Relaxed surfaces of LaY2S4 (R-3m)

Miller indices refer to the conventional cell with roughly a = 4.0 Å, c = 37.5 Å. A slab's termination, or an adsorbate's site, needn't be the most stable one. Unless it was free, the lattice is the bulk crystal's, which may come from another functional.

A (0001) slab (1 La, 4 S and 2 Y atoms), relaxed in r2SCAN+rVV10:
7
Lattice="4.0209 0 0 -2.0104 3.4822 0 0 0 25.1932" pbc="T T F"
S 0 0 7.819
Y 0 2.321 9.043
S 2.01 1.161 10.802
La 0 0 12.597
S 0 2.321 14.391
Y 2.01 1.161 16.15
S 0 0 17.374
